Relaxed structures from a DFT study of Tl on Ge's site at the extrinsic stacking fault on (111) in Ge (Fd-3m)

They can include metastable forms, forms that only their symmetry keeps from distorting, and reference structures, such as a clean host or a free molecule. Many lattices were held, and may come from another functional. Learned potentials proposed many of the starting structures, and made any amorphous part.

A periodic cell with the fault and a point defect at one site (167 Ge and 1 Tl atoms, charge -1), relaxed in r2SCAN:
168
Lattice="12.0491 -6.9566 0 0 13.9131 0 0 0 22.9983" pbc="T T T"
Ge 10.037 -3.477 2.43
Ge 0 -0.001 2.436
Ge 4.017 0.003 2.445
Ge 8.033 -0.001 2.436
Ge 12.045 0.001 2.431
Ge 2.012 3.475 2.445
Ge 6.021 3.475 2.445
Ge 10.045 3.48 2.43
Ge 4.017 6.955 2.436
Ge 8.038 6.957 2.43
Ge 2.009 10.429 2.43
Ge 6.024 10.428 2.431
Ge 12.042 -4.634 3.247
Ge 6.026 -1.169 3.247
Ge 8.042 2.322 3.247
Ge 2.002 5.8 3.247
Ge 6.033 5.801 3.247
Ge 2.009 12.744 3.247
Ge 8.034 -4.638 3.254
Ge 10.041 -1.16 3.258
Ge 4.018 2.318 3.29
Ge 10.043 5.797 3.258
Ge 0.001 9.274 3.255
Ge 4.017 9.274 3.258
Ge 12.04 -4.639 5.699
Ge 6.029 -1.169 5.698
Ge 10.044 -1.163 5.718
Ge 8.042 2.317 5.698
Ge 2.003 5.803 5.699
Ge 6.029 5.804 5.698
Ge 10.038 5.794 5.718
Ge 0 9.274 5.713
Ge 4.016 9.277 5.718
Ge 8.033 9.274 5.713
Ge 2.003 12.744 5.699
Ge 4.016 2.317 5.757
Ge 4.017 -2.314 6.536
Ge 8.036 -2.323 6.54
Ge 1.977 1.14 6.52
Ge 6.057 1.14 6.519
Ge 10.046 1.158 6.54
Ge 0.006 4.634 6.536
Ge 8.028 4.634 6.536
Ge 12.047 4.634 6.541
Ge 4.017 4.673 6.52
Ge 2.007 8.118 6.54
Ge 6.026 8.119 6.539
Ge 10.038 8.114 6.541
Ge 4.017 -2.303 9.021
Ge 8.054 -2.344 9.024
Ge 1.905 1.098 8.974
Ge 6.134 1.097 8.973
Ge 10.075 1.153 9.023
Ge 0.015 4.628 9.021
Ge 8.018 4.628 9.021
Ge 12.028 4.612 9.024
Ge 4.018 4.758 8.974
Ge 1.999 8.145 9.024
Ge 6.036 8.146 9.023
Ge 10.01 8.109 9.024
Ge 12.014 -4.66 9.825
Ge 6.06 -1.181 9.825
Ge 10.052 -1.167 9.831
Tl 4.02 2.316 9.834
Ge 8.069 2.296 9.825
Ge 2.009 5.836 9.825
Ge 6.024 5.838 9.825
Ge 10.029 5.789 9.831
Ge 0.001 9.274 9.842
Ge 4.017 9.287 9.831
Ge 8.033 9.274 9.842
Ge 1.972 12.733 9.825
Ge 8.034 -4.637 12.296
Ge 2.015 -1.151 12.287
Ge 6.021 -1.15 12.287
Ge 10.046 -1.161 12.29
Ge 0.012 2.319 12.287
Ge 8.025 2.319 12.287
Ge 2.015 5.789 12.287
Ge 6.022 5.789 12.287
Ge 10.04 5.796 12.29
Ge 0.001 9.275 12.296
Ge 4.018 9.279 12.29
Ge 4.019 2.319 12.415
Ge 6.025 -3.471 13.111
Ge 10.048 -3.483 13.111
Ge 0.001 0 13.111
Ge 8.034 0 13.112
Ge 10.035 3.474 13.111
Ge 0.008 6.953 13.111
Ge 4.017 6.956 13.112
Ge 8.026 6.953 13.111
Ge 2.008 10.442 13.111
Ge 4.017 -0.003 13.157
Ge 2.007 3.479 13.156
Ge 6.028 3.48 13.157
Ge 6.025 -3.478 15.593
Ge 10.042 -3.479 15.593
Ge 0.002 0.001 15.595
Ge 4.017 -0.022 15.624
Ge 8.032 0 15.595
Ge 1.99 3.489 15.624
Ge 6.044 3.489 15.624
Ge 10.041 3.478 15.594
Ge 0.001 6.956 15.593
Ge 4.017 6.955 15.595
Ge 8.033 6.956 15.594
Ge 2.008 10.435 15.594
Ge 8.034 -4.637 16.415
Ge 12.043 -4.64 16.434
Ge 6.032 -1.164 16.433
Ge 10.042 -1.159 16.417
Ge 4.018 2.319 16.412
Ge 8.042 2.316 16.434
Ge 2.008 5.805 16.433
Ge 6.027 5.806 16.434
Ge 10.042 5.798 16.417
Ge 0.001 9.276 16.416
Ge 4.017 9.275 16.417
Ge 2.003 12.749 16.434
Ge 8.033 -4.638 18.874
Ge 12.045 -4.642 18.886
Ge 6.03 -1.161 18.886
Ge 10.043 -1.161 18.877
Ge 4.016 2.318 18.871
Ge 8.037 2.314 18.887
Ge 2.01 5.802 18.886
Ge 6.023 5.802 18.887
Ge 10.039 5.796 18.877
Ge 0 9.275 18.875
Ge 4.017 9.277 18.876
Ge 2.002 12.752 18.887
Ge 4.017 -2.318 19.699
Ge 8.037 -2.321 19.7
Ge 2.01 1.16 19.7
Ge 6.024 1.16 19.7
Ge 10.045 1.157 19.7
Ge 0.002 4.637 19.699
Ge 4.017 4.636 19.7
Ge 8.032 4.637 19.699
Ge 12.046 4.636 19.7
Ge 2.009 8.12 19.7
Ge 6.025 8.12 19.7
Ge 10.038 8.114 19.7
Ge 4.016 -2.318 22.158
Ge 8.034 -2.32 22.155
Ge 2.009 1.159 22.158
Ge 6.024 1.159 22.158
Ge 10.042 1.158 22.155
Ge 0.002 4.636 22.158
Ge 4.017 4.636 22.158
Ge 8.032 4.636 22.158
Ge 2.009 8.116 22.155
Ge 6.025 8.116 22.155
Ge 10.04 8.115 22.155
Ge 0 11.593 22.155
Ge 10.04 -3.478 22.974
Ge 0 -0.001 22.976
Ge 4.017 0.001 22.983
Ge 8.034 -0.001 22.976
Ge 2.01 3.477 22.983
Ge 6.024 3.477 22.984
Ge 10.043 3.478 22.974
Ge -0.001 6.957 22.974
Ge 4.017 6.957 22.976
Ge 8.035 6.957 22.974
Ge 2.009 10.432 22.974
Ge 6.025 10.433 22.974

A periodic cell with the fault and a point defect at one site (167 Ge and 1 Tl atoms, charge -1), relaxed in r2SCAN:
168
Lattice="12.0491 -6.9566 0 0 13.9131 0 0 0 22.9983" pbc="T T T"
Ge 6.021 -3.476 2.444
Ge 10.026 -3.47 2.412
Ge 0.002 0 2.434
Ge 4.016 0 2.434
Ge 8.029 0.001 2.444
Ge 2.009 3.476 2.434
Ge 6.04 3.486 2.411
Ge 10.045 3.48 2.444
Ge 0.001 6.951 2.444
Ge 4.016 6.951 2.444
Ge 8.037 6.957 2.444
Ge 2.009 10.416 2.412
Ge 12.027 -4.625 3.226
Ge 4.04 2.331 3.226
Ge 2.009 12.727 3.226
Ge 8.032 -4.634 3.258
Ge 6.021 -1.157 3.268
Ge 10.038 -1.161 3.258
Ge 8.035 2.322 3.258
Ge 2.009 5.791 3.267
Ge 6.03 5.796 3.258
Ge 10.047 5.799 3.267
Ge 0.004 9.272 3.258
Ge 4.015 9.272 3.258
Ge 8.038 -4.64 5.719
Ge 12.045 -4.637 5.669
Ge 6.019 -1.157 5.729
Ge 10.044 -1.165 5.719
Ge 4.021 2.32 5.669
Ge 8.028 2.317 5.719
Ge 2.008 5.789 5.729
Ge 6.022 5.792 5.719
Ge 10.046 5.799 5.729
Ge 0.002 9.278 5.719
Ge 4.014 9.278 5.719
Ge 2.008 12.748 5.669
Ge 2.009 1.159 6.399
Ge 10.051 -5.79 6.546
Ge 8.031 -2.319 6.542
Ge 12.047 -2.332 6.546
Ge 6.017 1.167 6.546
Ge 10.042 1.158 6.538
Ge 4.02 4.625 6.546
Ge 8.036 4.638 6.543
Ge 2.008 8.112 6.542
Ge 6.025 8.115 6.538
Ge 0.012 11.597 6.546
Ge 4.005 11.597 6.546
Ge 10.005 -5.774 9.033
Ge 8.021 -2.314 9.025
Ge 12.011 -2.302 9.034
Tl 2.009 1.157 9
Ge 6.061 1.183 9.033
Ge 10.042 1.158 9.02
Ge 8.046 4.644 9.025
Ge 4.056 4.656 9.033
Ge 2.008 8.101 9.025
Ge 6.025 8.115 9.02
Ge 0.003 11.549 9.033
Ge 4.013 11.55 9.034
Ge 6.009 -1.152 9.832
Ge 10.017 -1.14 9.837
Ge 8.064 2.326 9.837
Ge 12.041 2.285 9.838
Ge 2.008 5.778 9.832
Ge 6.048 5.818 9.837
Ge 10.055 5.804 9.832
Ge 4.023 9.242 9.837
Ge 8 9.283 9.838
Ge 11.949 -4.583 9.877
Ge 4.117 2.375 9.878
Ge 2.007 12.636 9.878
Ge 8.031 -4.632 12.295
Ge 12.016 -4.618 12.308
Ge 6.023 -1.158 12.29
Ge 10.035 -1.16 12.295
Ge 4.052 2.339 12.308
Ge 8.037 2.325 12.295
Ge 2.01 5.793 12.29
Ge 6.033 5.797 12.295
Ge 10.046 5.799 12.291
Ge 0.005 9.269 12.295
Ge 4.014 9.269 12.295
Ge 2.009 12.714 12.308
Ge 10.025 -3.469 13.149
Ge 0.007 0.003 13.102
Ge 4.011 0.003 13.102
Ge 8.031 0.005 13.114
Ge 12.046 -0.006 13.114
Ge 2.009 3.47 13.102
Ge 6.042 3.488 13.15
Ge 10.047 3.477 13.114
Ge 4.02 6.951 13.114
Ge 8.036 6.961 13.114
Ge 2.009 10.415 13.149
Ge 6.019 10.434 13.114
Ge 10.027 -3.47 15.619
Ge 0.002 0.001 15.584
Ge 4.015 0.001 15.584
Ge 8.03 0.003 15.595
Ge 12.048 -0.004 15.595
Ge 2.008 3.476 15.584
Ge 6.039 3.487 15.62
Ge 10.045 3.479 15.596
Ge 4.018 6.953 15.595
Ge 8.036 6.96 15.596
Ge 2.008 10.418 15.619
Ge 6.021 10.435 15.595
Ge 12.048 -4.636 16.414
Ge 6.021 -1.157 16.414
Ge 10.038 -1.152 16.43
Ge 4.019 2.32 16.414
Ge 8.042 2.319 16.43
Ge 12.045 2.312 16.43
Ge 2.009 5.792 16.414
Ge 6.029 5.805 16.43
Ge 10.046 5.8 16.414
Ge 4.022 9.268 16.43
Ge 8.025 9.275 16.429
Ge 2.009 12.751 16.414
Ge 2.008 -1.159 18.873
Ge 6.021 -1.158 18.87
Ge 10.039 -1.154 18.885
Ge 0.001 2.318 18.873
Ge 4.016 2.319 18.873
Ge 8.038 2.318 18.885
Ge 12.046 2.315 18.885
Ge 2.008 5.793 18.87
Ge 6.027 5.802 18.885
Ge 10.045 5.799 18.87
Ge 4.02 9.271 18.885
Ge 8.027 9.274 18.884
Ge 10.041 -5.796 19.694
Ge 4.017 -2.319 19.694
Ge 8.027 -2.315 19.692
Ge 2.009 1.16 19.697
Ge 6.026 1.16 19.694
Ge 10.042 1.16 19.714
Ge 0 4.638 19.694
Ge 4.017 4.638 19.694
Ge 8.04 4.642 19.692
Ge 2.009 8.109 19.692
Ge 6.025 8.116 19.714
Ge 0.001 11.594 19.694
Ge 8.024 -2.314 22.148
Ge 8.043 4.643 22.148
Ge 2.009 8.105 22.148
Ge 10.041 -5.796 22.152
Ge 2.009 1.159 22.156
Ge 6.026 1.16 22.152
Ge 10.041 1.159 22.17
Ge -0.001 4.637 22.152
Ge 4.018 4.637 22.152
Ge 6.025 8.116 22.17
Ge 0.001 11.593 22.152
Ge 4.016 11.593 22.152
Ge 6.023 -3.475 22.983
Ge 10.031 -3.472 22.958
Ge -0.001 -0.001 22.975
Ge 4.019 -0.001 22.975
Ge 8.03 0.001 22.982
Ge 2.009 3.48 22.975
Ge 6.036 3.485 22.958
Ge 10.044 3.481 22.982
Ge 0.002 6.953 22.983
Ge 4.016 6.953 22.982
Ge 8.037 6.958 22.982
Ge 2.009 10.422 22.959

A periodic cell with the fault and a point defect at one site (167 Ge and 1 Tl atoms, charge -1), relaxed in r2SCAN:
168
Lattice="12.0491 -6.9566 0 0 13.9131 0 0 0 22.9983" pbc="T T T"
Ge 10.025 -3.47 2.405
Ge 0.006 0.002 2.45
Ge 8.029 0.002 2.441
Ge 2.009 3.47 2.45
Ge 6.041 3.486 2.405
Ge 10.046 3.479 2.44
Ge 0 6.95 2.441
Ge 4.018 6.95 2.441
Ge 8.037 6.959 2.44
Ge 2.009 10.415 2.405
Ge 6.02 10.436 2.441
Ge 4.011 0.002 2.45
Ge 12.017 -4.619 3.241
Ge 4.051 2.337 3.241
Ge 2.009 12.714 3.24
Ge 8.03 -4.633 3.254
Ge 6.022 -1.158 3.263
Ge 10.035 -1.161 3.255
Ge 8.037 2.324 3.255
Ge 2.009 5.791 3.264
Ge 6.032 5.796 3.255
Ge 10.046 5.799 3.263
Ge 0.004 9.269 3.255
Ge 4.014 9.269 3.255
Ge 11.949 -4.582 5.676
Ge 6.009 -1.152 5.725
Ge 10.017 -1.139 5.717
Ge 8.065 2.326 5.718
Ge 12.041 2.285 5.716
Ge 4.117 2.375 5.676
Ge 2.009 5.777 5.725
Ge 6.048 5.818 5.718
Ge 10.057 5.805 5.724
Ge 4.024 9.242 5.718
Ge 8.001 9.283 5.716
Ge 2.008 12.635 5.675
Ge 10.005 -5.774 6.522
Ge 8.021 -2.314 6.53
Ge 12.011 -2.302 6.522
Ge 6.062 1.183 6.522
Ge 10.042 1.158 6.536
Ge 8.046 4.644 6.53
Ge 4.057 4.656 6.522
Ge 2.008 8.101 6.53
Ge 6.025 8.115 6.536
Ge 0.003 11.549 6.522
Ge 4.014 11.55 6.522
Tl 2.009 1.157 6.552
Ge 10.051 -5.79 9.009
Ge 8.03 -2.318 9.012
Ge 12.047 -2.331 9.009
Ge 6.016 1.167 9.01
Ge 10.041 1.159 9.018
Ge 4.019 4.625 9.01
Ge 8.036 4.639 9.013
Ge 2.008 8.112 9.013
Ge 6.025 8.116 9.018
Ge 0.012 11.597 9.009
Ge 4.005 11.597 9.009
Ge 2.009 1.159 9.153
Ge 8.037 -4.639 9.835
Ge 6.019 -1.158 9.828
Ge 10.043 -1.165 9.835
Ge 8.028 2.318 9.836
Ge 2.008 5.79 9.828
Ge 6.021 5.792 9.836
Ge 10.046 5.799 9.828
Ge 0.002 9.279 9.836
Ge 4.013 9.279 9.835
Ge 12.045 -4.637 9.883
Ge 4.02 2.32 9.883
Ge 2.008 12.749 9.883
Ge 8.033 -4.633 12.292
Ge 12.027 -4.624 12.322
Ge 6.022 -1.156 12.286
Ge 10.038 -1.16 12.292
Ge 4.041 2.333 12.322
Ge 8.035 2.324 12.292
Ge 2.009 5.793 12.286
Ge 6.03 5.797 12.292
Ge 10.046 5.8 12.286
Ge 0.004 9.273 12.292
Ge 4.015 9.273 12.292
Ge 2.009 12.727 12.322
Ge 6.021 -3.478 13.111
Ge 10.026 -3.469 13.142
Ge 0.003 0.001 13.118
Ge 4.015 0.001 13.117
Ge 8.031 0.003 13.111
Ge 2.009 3.476 13.117
Ge 6.04 3.487 13.142
Ge 10.045 3.479 13.111
Ge -0.001 6.953 13.111
Ge 4.018 6.953 13.111
Ge 8.036 6.96 13.111
Ge 2.009 10.417 13.142
Ge 6.023 -3.477 15.592
Ge 10.032 -3.472 15.614
Ge 0 0 15.595
Ge 4.017 0 15.595
Ge 8.032 0.002 15.593
Ge 2.008 3.479 15.595
Ge 6.034 3.484 15.615
Ge 10.043 3.479 15.593
Ge 0 6.955 15.593
Ge 4.017 6.955 15.593
Ge 8.034 6.958 15.593
Ge 2.009 10.425 15.614
Ge 2.009 -1.16 16.42
Ge 6.024 -1.158 16.416
Ge 10.04 -1.153 16.426
Ge 0 2.321 16.42
Ge 4.018 2.32 16.421
Ge 8.04 2.318 16.426
Ge 12.046 2.315 16.426
Ge 2.009 5.797 16.416
Ge 6.027 5.804 16.426
Ge 10.043 5.799 16.416
Ge 4.022 9.272 16.426
Ge 8.028 9.275 16.426
Ge 2.008 -1.158 18.878
Ge 6.022 -1.158 18.87
Ge 10.041 -1.156 18.882
Ge 0.001 2.318 18.878
Ge 4.016 2.319 18.878
Ge 8.036 2.318 18.882
Ge 12.047 2.317 18.882
Ge 2.008 5.794 18.87
Ge 6.025 5.801 18.883
Ge 10.044 5.799 18.87
Ge 4.02 9.273 18.882
Ge 8.03 9.275 18.882
Ge 10.042 -5.797 19.697
Ge 4.017 -2.317 19.697
Ge 8.027 -2.315 19.689
Ge 2.009 1.16 19.703
Ge 6.025 1.159 19.697
Ge 10.042 1.16 19.709
Ge 0.002 4.638 19.697
Ge 4.016 4.638 19.697
Ge 8.04 4.642 19.69
Ge 2.009 8.109 19.689
Ge 6.026 8.117 19.709
Ge 0 11.595 19.697
Ge 8.021 -2.313 22.143
Ge 8.046 4.644 22.143
Ge 2.009 8.102 22.143
Ge 10.044 -5.796 22.155
Ge 4.014 -2.318 22.155
Ge 2.009 1.159 22.163
Ge 6.023 1.16 22.155
Ge 10.042 1.159 22.165
Ge 0 4.634 22.155
Ge 4.017 4.635 22.155
Ge 6.025 8.116 22.165
Ge 0.003 11.595 22.155
Ge 6.021 -3.476 22.979
Ge 10.026 -3.47 22.954
Ge 0.001 0 22.987
Ge 4.017 0 22.987
Ge 8.03 0.002 22.979
Ge 2.009 3.478 22.987
Ge 6.042 3.487 22.954
Ge 10.046 3.481 22.979
Ge 0.001 6.951 22.979
Ge 4.017 6.952 22.979
Ge 8.038 6.959 22.979
Ge 2.009 10.416 22.954

A periodic cell with the fault and a point defect at one site (167 Ge and 1 Tl atoms, charge -1), relaxed in r2SCAN:
168
Lattice="12.0491 -6.9566 0 0 13.9131 0 0 0 22.9983" pbc="T T T"
Ge 6.023 -3.471 2.441
Ge 10.048 -3.481 2.441
Ge 0 0 2.445
Ge 4.017 -0.006 2.396
Ge 8.034 -0.001 2.445
Ge 2.004 3.481 2.396
Ge 6.03 3.481 2.396
Ge 10.034 3.476 2.441
Ge 0.006 6.951 2.442
Ge 4.017 6.956 2.444
Ge 8.027 6.952 2.441
Ge 2.009 10.442 2.441
Ge 4.017 2.319 3.122
Ge 8.033 -4.637 3.251
Ge 2.014 -1.152 3.265
Ge 6.021 -1.152 3.265
Ge 10.045 -1.161 3.263
Ge 0.01 2.319 3.265
Ge 8.025 2.319 3.265
Ge 2.013 5.789 3.264
Ge 6.021 5.79 3.264
Ge 10.039 5.796 3.262
Ge 0 9.275 3.252
Ge 4.017 9.278 3.262
Ge 12.015 -4.66 5.731
Ge 8.034 -4.639 5.711
Ge 6.06 -1.18 5.73
Ge 10.052 -1.166 5.725
Tl 4.019 2.317 5.708
Ge 8.069 2.296 5.731
Ge 2.009 5.836 5.73
Ge 6.024 5.838 5.73
Ge 10.029 5.789 5.725
Ge 0.001 9.274 5.711
Ge 4.017 9.288 5.724
Ge 1.972 12.733 5.731
Ge 4.017 -2.303 6.534
Ge 8.054 -2.344 6.531
Ge 10.075 1.154 6.532
Ge 0.015 4.629 6.534
Ge 8.018 4.628 6.535
Ge 12.028 4.612 6.532
Ge 1.999 8.145 6.531
Ge 6.037 8.147 6.532
Ge 10.01 8.109 6.531
Ge 1.907 1.1 6.58
Ge 6.13 1.099 6.58
Ge 4.018 4.756 6.579
Ge 4.017 -2.313 9.018
Ge 8.036 -2.322 9.015
Ge 1.978 1.141 9.035
Ge 6.057 1.141 9.035
Ge 10.046 1.159 9.016
Ge 0.005 4.635 9.019
Ge 8.028 4.634 9.018
Ge 12.047 4.634 9.015
Ge 4.017 4.673 9.035
Ge 2.007 8.119 9.015
Ge 6.026 8.12 9.015
Ge 10.038 8.115 9.015
Ge 8.032 -4.639 9.842
Ge 10.044 -1.162 9.837
Ge 4.016 2.318 9.798
Ge 10.037 5.795 9.836
Ge 0 9.275 9.843
Ge 4.016 9.279 9.836
Ge 12.04 -4.638 9.855
Ge 6.029 -1.169 9.856
Ge 8.042 2.319 9.856
Ge 2.003 5.804 9.855
Ge 6.029 5.804 9.855
Ge 2.004 12.745 9.855
Ge 8.034 -4.637 12.296
Ge 12.042 -4.632 12.303
Ge 6.025 -1.169 12.303
Ge 10.041 -1.158 12.293
Ge 4.018 2.319 12.261
Ge 8.043 2.325 12.303
Ge 2.001 5.802 12.303
Ge 6.035 5.802 12.302
Ge 10.043 5.798 12.292
Ge 0.001 9.276 12.297
Ge 4.018 9.275 12.292
Ge 2.01 12.745 12.303
Ge 10.036 -3.475 13.125
Ge 0.002 0.001 13.112
Ge 4.017 0.004 13.11
Ge 8.032 0.001 13.113
Ge 12.044 0.003 13.125
Ge 2.012 3.476 13.109
Ge 6.021 3.476 13.109
Ge 10.047 3.482 13.125
Ge 4.017 6.955 13.112
Ge 8.039 6.959 13.124
Ge 2.009 10.428 13.124
Ge 6.024 10.428 13.125
Ge 10.038 -3.476 15.602
Ge 0.001 0.001 15.589
Ge 4.016 0.002 15.591
Ge 8.031 0.001 15.59
Ge 12.045 0.002 15.602
Ge 2.009 3.478 15.591
Ge 6.023 3.478 15.591
Ge 10.044 3.481 15.602
Ge 4.016 6.955 15.589
Ge 8.036 6.958 15.601
Ge 2.008 10.431 15.602
Ge 6.024 10.431 15.602
Ge 8.034 -4.637 16.428
Ge 2.009 -1.159 16.416
Ge 6.025 -1.159 16.416
Ge 10.035 -1.156 16.42
Ge 0.001 2.32 16.416
Ge 4.017 2.32 16.42
Ge 8.033 2.319 16.416
Ge 2.009 5.798 16.416
Ge 6.025 5.798 16.416
Ge 10.047 5.801 16.419
Ge 0.001 9.276 16.428
Ge 4.017 9.269 16.419
Ge 8.033 -4.637 18.885
Ge 2.008 -1.16 18.873
Ge 6.024 -1.16 18.874
Ge 10.033 -1.154 18.873
Ge 0 2.32 18.873
Ge 4.017 2.319 18.878
Ge 8.033 2.319 18.874
Ge 2.007 5.797 18.873
Ge 6.025 5.797 18.873
Ge 10.049 5.802 18.872
Ge 0 9.275 18.885
Ge 4.016 9.266 18.872
Ge 10.044 -5.795 19.701
Ge 8.031 -2.317 19.701
Ge 12.04 -2.313 19.679
Ge 2.007 1.159 19.696
Ge 6.026 1.159 19.697
Ge 10.039 1.161 19.702
Ge 4.017 4.64 19.696
Ge 8.042 4.644 19.679
Ge 2.009 8.114 19.701
Ge 6.025 8.114 19.7
Ge 0.003 11.596 19.701
Ge 4.017 11.584 19.679
Ge 12.035 -2.311 22.13
Ge 8.047 4.646 22.13
Ge 4.016 11.578 22.13
Ge 10.043 -5.795 22.16
Ge 8.03 -2.318 22.161
Ge 2.01 1.16 22.154
Ge 6.024 1.16 22.155
Ge 10.039 1.162 22.161
Ge 4.017 4.636 22.154
Ge 2.008 8.113 22.161
Ge 6.025 8.113 22.16
Ge 0.003 11.595 22.161
Ge 4.017 -0.027 22.948
Ge 1.986 3.492 22.948
Ge 6.049 3.492 22.949
Ge 10.042 -3.475 22.978
Ge 0.003 0.002 22.982
Ge 8.032 0.001 22.983
Ge 12.047 -0.002 22.978
Ge 10.041 3.482 22.978
Ge 4.017 6.954 22.981
Ge 8.036 6.955 22.977
Ge 2.012 10.434 22.977
Ge 6.022 10.433 22.977

A periodic cell with the fault and a point defect at one site (167 Ge and 1 Tl atoms, charge -1), relaxed in r2SCAN:
168
Lattice="12.0491 -6.9566 0 0 13.9131 0 0 0 22.9983" pbc="T T T"
Ge 6.036 -3.485 2.444
Tl 0.003 -0.002 2.437
Ge 8.034 -0.001 2.439
Ge 6.014 3.471 2.444
Ge 0.001 6.969 2.443
Ge 4.018 6.956 2.439
Ge 10.042 -3.44 2.453
Ge 4.052 -0.021 2.453
Ge 2.009 3.518 2.452
Ge 10.007 3.458 2.453
Ge 7.999 6.936 2.453
Ge 2.043 10.415 2.453
Ge 8.046 -4.646 3.251
Ge 2.112 -1.219 3.298
Ge 6.056 -1.167 3.252
Ge 10.035 -1.131 3.251
Ge 4.004 2.311 3.251
Ge 8.012 2.297 3.252
Ge 0.002 2.435 3.297
Ge 9.942 5.738 3.297
Ge 2.018 5.827 3.252
Ge 5.997 5.788 3.252
Ge 0.001 9.29 3.251
Ge 4.039 9.254 3.252
Ge 8.036 -4.641 5.712
Ge 2.044 -1.181 5.732
Ge 6.028 -1.166 5.715
Ge 10.045 -1.155 5.714
Ge 4.013 2.316 5.712
Ge 8.026 2.318 5.714
Ge 0 2.358 5.732
Ge 2.005 5.802 5.715
Ge 6.022 5.79 5.714
Ge 10.006 5.776 5.732
Ge 0 9.277 5.712
Ge 4.023 9.275 5.714
Ge 10.048 -5.801 6.525
Ge 8.039 -2.319 6.535
Ge 2.003 1.155 6.525
Ge 6.023 1.154 6.535
Ge 10.038 1.163 6.535
Ge 4.012 4.638 6.535
Ge 2.012 8.12 6.535
Ge 6.028 8.11 6.535
Ge 0.001 11.6 6.525
Ge 4.035 -2.33 6.572
Ge 8.016 4.627 6.571
Ge 0.001 4.658 6.571
Ge 10.042 -5.798 9.007
Ge 4.032 -2.328 9.041
Ge 8.037 -2.321 9.016
Ge 2.009 1.159 9.007
Ge 6.023 1.157 9.016
Ge 10.041 1.162 9.016
Ge 4.014 4.636 9.016
Ge 8.019 4.629 9.04
Ge 0.001 4.654 9.04
Ge 2.01 8.119 9.016
Ge 6.028 8.113 9.016
Ge 0 11.594 9.007
Ge 8.036 -4.64 9.839
Ge 2.011 -1.162 9.834
Ge 6.033 -1.159 9.848
Ge 10.035 -1.154 9.848
Ge 0 2.321 9.835
Ge 4.014 2.317 9.838
Ge 8.029 2.31 9.848
Ge 2.013 5.803 9.848
Ge 6.016 5.798 9.848
Ge 10.038 5.795 9.835
Ge 0 9.277 9.838
Ge 4.019 9.266 9.848
Ge 8.034 -4.637 12.292
Ge 2.009 -1.159 12.288
Ge 6.031 -1.156 12.298
Ge 10.037 -1.157 12.297
Ge 0.001 2.318 12.289
Ge 4.018 2.319 12.292
Ge 8.035 2.314 12.297
Ge 2.015 5.8 12.297
Ge 6.021 5.801 12.298
Ge 10.043 5.798 12.289
Ge 0.001 9.275 12.292
Ge 4.017 9.27 12.298
Ge 6.022 -3.477 13.111
Ge 10.042 -3.478 13.114
Ge 0.001 0 13.116
Ge 4.017 -0.001 13.114
Ge 8.033 0 13.131
Ge 2.008 3.479 13.114
Ge 6.028 3.48 13.111
Ge 10.041 3.478 13.114
Ge 0.001 6.953 13.111
Ge 4.017 6.956 13.131
Ge 8.033 6.956 13.114
Ge 2.01 10.435 13.114
Ge 6.018 -3.474 15.588
Ge 10.04 -3.478 15.593
Ge 0.001 0 15.596
Ge 4.018 0.001 15.593
Ge 8.033 0 15.607
Ge 2.01 3.478 15.593
Ge 6.032 3.482 15.587
Ge 10.042 3.477 15.593
Ge 0.001 6.949 15.587
Ge 4.017 6.957 15.607
Ge 8.033 6.958 15.593
Ge 2.008 10.434 15.593
Ge 8.025 -4.632 16.404
Ge 2.011 -1.16 16.418
Ge 6.023 -1.159 16.423
Ge 10.043 -1.161 16.423
Ge 0.001 2.321 16.418
Ge 4.027 2.325 16.404
Ge 8.035 2.322 16.423
Ge 2.008 5.795 16.423
Ge 6.028 5.798 16.423
Ge 10.041 5.797 16.418
Ge 0.001 9.265 16.404
Ge 4.016 9.278 16.424
Ge 8.02 -4.63 18.854
Ge 2.008 -1.159 18.876
Ge 6.023 -1.158 18.882
Ge 10.042 -1.162 18.882
Ge 0.001 2.317 18.876
Ge 4.03 2.327 18.854
Ge 8.035 2.32 18.882
Ge 2.008 5.795 18.882
Ge 6.027 5.798 18.882
Ge 10.043 5.798 18.876
Ge 0 9.26 18.854
Ge 4.015 9.277 18.883
Ge 10.02 -5.784 19.669
Ge 4.015 -2.317 19.703
Ge 8.032 -2.32 19.699
Ge 2.032 1.172 19.67
Ge 6.026 1.162 19.699
Ge 10.044 1.158 19.699
Ge 0.001 4.635 19.703
Ge 4.02 4.637 19.699
Ge 8.036 4.64 19.703
Ge 2.007 8.115 19.699
Ge 6.026 8.119 19.699
Ge 0.001 11.569 19.669
Ge 10.038 -5.795 22.115
Ge 2.012 1.161 22.115
Ge 0 11.59 22.115
Ge 4.017 -2.319 22.164
Ge 8.04 -2.323 22.161
Ge 6.018 1.156 22.161
Ge 10.041 1.166 22.161
Ge 0.001 4.637 22.163
Ge 4.01 4.634 22.161
Ge 8.034 4.638 22.163
Ge 2.008 8.124 22.161
Ge 6.032 8.112 22.161
Ge 0.001 0 22.849
Ge 6.029 -3.48 22.98
Ge 10.047 -3.487 22.984
Ge 4.008 0 22.984
Ge 8.033 0 22.975
Ge 2.005 3.47 22.984
Ge 6.023 3.477 22.98
Ge 10.047 3.486 22.984
Ge 0.001 6.96 22.98
Ge 4.017 6.957 22.976
Ge 8.044 6.957 22.984
Ge 2.004 10.443 22.985
